Relaxed structures from a DFT study of the gas-phase ligand exchange Ru(Me-amd)2(CO)2 + Al(CH3)3 → Ru(Me-amd)(CH3)(CO)2 + Al(Me-amd)(CH3)2; Me-amd: N,N'-dimethylacetamidinate

They can include metastable forms and fragments. Learned potentials proposed many of the starting structures.

A free molecule (7 C, 12 H, 2 N, 2 O and 1 Ru atoms, singlet), relaxed in ωB97X-D3(BJ):
24
pbc="F F F"
Ru 0.067 1.312 -0.921
C -1.125 -0.14 -1.774
H -1.935 -0.366 -1.062
H -1.572 0.127 -2.742
H -0.504 -1.041 -1.909
C 2.306 -1.119 -0.373
H 2.95 -1.44 0.464
H 2.964 -0.681 -1.138
H 1.845 -2.024 -0.813
N 1.331 -0.133 0.028
C 0.499 -0.287 1.053
C 0.519 -1.433 2.024
H 0.318 -1.08 3.045
H 1.48 -1.961 2.01
H -0.275 -2.149 1.757
N -0.411 0.686 1.069
C -1.579 0.655 1.917
H -2.077 1.634 1.881
H -2.318 -0.106 1.599
H -1.325 0.454 2.973
C 0.864 1.567 -2.589
O 1.348 1.671 -3.624
C -1.261 2.562 -1.32
O -2.112 3.294 -1.555

The products' complex (1 Al, 13 C, 27 H, 4 N, 2 O and 1 Ru atoms, singlet), relaxed in ωB97X-D3(BJ):
48
pbc="F F F"
Ru 0.088 -1.77 -0.548
C -2.211 -2.087 2.037
H -1.994 -2.547 3.015
H -2.698 -2.839 1.403
H -2.92 -1.256 2.192
N -1.012 -1.615 1.372
C -0.105 -0.939 1.969
C -0.064 -0.602 3.432
H 0.327 -1.456 4.01
H 0.587 0.264 3.61
H -1.071 -0.367 3.804
N 0.907 -0.516 1.083
C 2.279 -0.745 1.565
H 2.429 -1.797 1.86
H 2.976 -0.52 0.748
H 2.543 -0.099 2.416
C -2.537 -0.456 -1.46
H -3.193 0.429 -1.424
H -2.856 -1.127 -0.651
H -2.714 -0.983 -2.415
N -1.135 -0.116 -1.253
C -0.645 0.958 -1.834
C -1.317 1.629 -3.009
H -1.617 2.656 -2.749
H -2.193 1.078 -3.365
H -0.598 1.7 -3.84
N 0.481 1.478 -1.337
C 1.236 2.458 -2.102
H 0.671 3.387 -2.294
H 2.136 2.731 -1.536
H 1.568 2.05 -3.072
C 1.132 -3.211 -0.029
O 1.795 -4.105 0.252
C -0.744 -2.855 -1.793
O -1.226 -3.531 -2.587
Al 0.604 1.361 0.556
C 1.522 -1.358 -2.026
H 2.05 -2.236 -2.434
H 2.278 -0.689 -1.582
H 1.071 -0.824 -2.878
C 2.181 2.401 1.137
H 3.14 2.092 0.685
H 2.316 2.354 2.233
H 2.044 3.471 0.895
C -1.111 1.929 1.366
H -1.036 2.1 2.454
H -1.943 1.224 1.198
H -1.421 2.895 0.927

The reactants' complex (1 Al, 13 C, 27 H, 4 N, 2 O and 1 Ru atoms, singlet), relaxed in ωB97X-D3(BJ):
48
pbc="F F F"
Ru 1.343 0.452 0.55
C 1.299 -2.189 2.488
H 0.674 -2.86 1.873
H 2.35 -2.436 2.277
H 1.108 -2.414 3.551
N 1.059 -0.803 2.181
C 0.194 -0.004 2.783
C -0.619 -0.364 3.995
H -1.489 -0.97 3.694
H -0.987 0.536 4.504
H -0.028 -0.955 4.709
N 0.116 1.148 2.129
C -0.729 2.259 2.476
H -0.564 2.613 3.51
H -0.501 3.1 1.805
H -1.81 2.037 2.367
C -1.763 -0.397 0.18
H -1.996 0.277 1.017
H -2.621 -0.432 -0.507
H -1.62 -1.41 0.583
N -0.526 -0.007 -0.507
C -0.489 1.276 -1.061
C -1.678 1.879 -1.741
H -2.45 2.109 -0.991
H -1.428 2.802 -2.278
H -2.1 1.149 -2.446
N 0.671 1.802 -0.88
C 1.173 3.04 -1.424
H 0.449 3.545 -2.081
H 1.443 3.721 -0.602
H 2.085 2.832 -2.005
C 2.803 1.295 1.334
O 3.674 1.853 1.826
C 2.542 -0.52 -0.539
O 3.368 -1.09 -1.085
Al -0.212 -1.377 -1.997
C 0.47 -2.996 -1.077
H 1.433 -2.931 -0.548
H -0.277 -3.369 -0.352
H 0.581 -3.796 -1.832
C 0.891 -0.393 -3.328
H 0.268 0.356 -3.852
H 1.23 -1.101 -4.106
H 1.791 0.133 -2.973
C -2.012 -1.764 -2.762
H -1.857 -2.408 -3.648
H -2.673 -2.334 -2.085
H -2.589 -0.895 -3.125

An intermediate (1 Al, 13 C, 27 H, 4 N, 2 O and 1 Ru atoms, singlet), relaxed in ωB97X-D3(BJ):
48
pbc="F F F"
Ru 0.914 0.208 -1.384
C 0.29 2.599 0.46
H 1.152 2.948 -0.121
H -0.613 3.003 -0.024
H 0.381 3.034 1.469
N 0.297 1.139 0.496
C -0.459 0.533 1.374
C -1.591 1.22 2.099
H -1.765 2.239 1.739
H -1.398 1.25 3.183
H -2.515 0.642 1.95
N -0.188 -0.754 1.664
C -1.148 -1.557 2.407
H -2.113 -1.638 1.879
H -0.747 -2.573 2.518
H -1.346 -1.167 3.421
C -1.724 -1.854 -1.181
H -2.709 -1.717 -0.699
H -1.886 -2.438 -2.109
H -1.116 -2.473 -0.504
N -1.046 -0.61 -1.418
C -1.601 0.459 -1.97
C -3.057 0.533 -2.35
H -3.285 -0.228 -3.113
H -3.692 0.322 -1.476
H -3.326 1.518 -2.751
N -0.708 1.416 -2.14
C -0.948 2.671 -2.803
H -1.861 3.18 -2.444
H -0.103 3.347 -2.606
H -1.031 2.565 -3.902
C 2.503 1.187 -1.413
O 3.488 1.776 -1.432
C 1.239 -0.468 -3.079
O 1.425 -0.893 -4.127
Al 1.639 -1.177 1.606
C 1.935 -2.979 2.336
H 1.287 -3.763 1.906
H 2.978 -3.298 2.163
H 1.781 -2.999 3.431
C 1.974 -1.488 -0.628
H 2.449 -2.067 -1.434
H 1.295 -2.249 -0.189
H 2.867 -1.335 0.023
C 2.839 0.26 2.19
H 3.135 0.947 1.382
H 2.347 0.875 2.964
H 3.763 -0.143 2.639

A free molecule (7 C, 12 H, 2 N, 2 O and 1 Ru atoms, singlet), relaxed in ωB97X-V:
24
pbc="F F F"
Ru 0.078 1.305 -0.895
C -1.103 -0.168 -1.723
H -1.914 -0.395 -1.009
H -1.558 0.08 -2.695
H -0.479 -1.07 -1.852
C 2.312 -1.094 -0.377
H 2.954 -1.429 0.457
H 2.975 -0.667 -1.145
H 1.828 -1.989 -0.815
N 1.363 -0.085 0.037
C 0.506 -0.253 1.039
C 0.479 -1.44 1.962
H 0.252 -1.127 2.992
H 1.432 -1.985 1.954
H -0.32 -2.131 1.64
N -0.386 0.735 1.081
C -1.564 0.682 1.918
H -2.081 1.653 1.874
H -2.285 -0.096 1.597
H -1.313 0.492 2.977
C 0.87 1.543 -2.573
O 1.353 1.64 -3.609
C -1.269 2.539 -1.298
O -2.128 3.262 -1.534
